Relaxed surfaces of Bi2GeO5 (Cmc21)

Miller indices refer to the conventional cell with roughly a = 15.8 Å, b = 5.5 Å, c = 5.4 Å. A slab's termination, or an adsorbate's site, needn't be the most stable one. Unless it was free, the lattice is the bulk crystal's, which may come from another functional.

A (310) slab (8 Bi, 4 Ge and 20 O atoms), relaxed in r2SCAN with the first 16 atoms held:
32
Lattice="5.401 0 0 0 11.4168 0 0 0 22.9683" pbc="T T F"
O 1.841 0.365 9.752
O 5.268 9.751 9.902
Ge 1.564 10.161 10.292
Bi 1.336 2.701 10.398
Bi 1.336 6.469 10.437
O 0.128 4.671 10.457
O 2.829 4.787 10.567
O 4.542 1.711 11.031
O 1.841 9.706 11.938
O 0.128 6.63 12.401
Bi 4.037 4.947 12.531
O 2.829 6.746 12.511
Bi 4.037 8.715 12.57
Ge 4.264 1.256 12.677
O 2.568 1.666 13.067
O 4.542 11.052 13.216
O 4.044 9.952 7.508
O 0.057 2.681 8.676
Bi 4.141 4.408 8.746
Ge 4.218 8.816 8.748
O 2.839 2.676 8.767
Bi 4.038 0.85 8.943
O 4.751 7.163 9.043
O 2.604 8.86 9.642
O 5.305 2.557 13.326
O 2.051 4.253 13.925
Bi 1.338 10.566 14.025
Ge 1.518 2.601 14.22
Bi 1.44 7.009 14.222
O 0.138 8.741 14.201
O 2.757 8.735 14.292
O 1.344 1.465 15.46
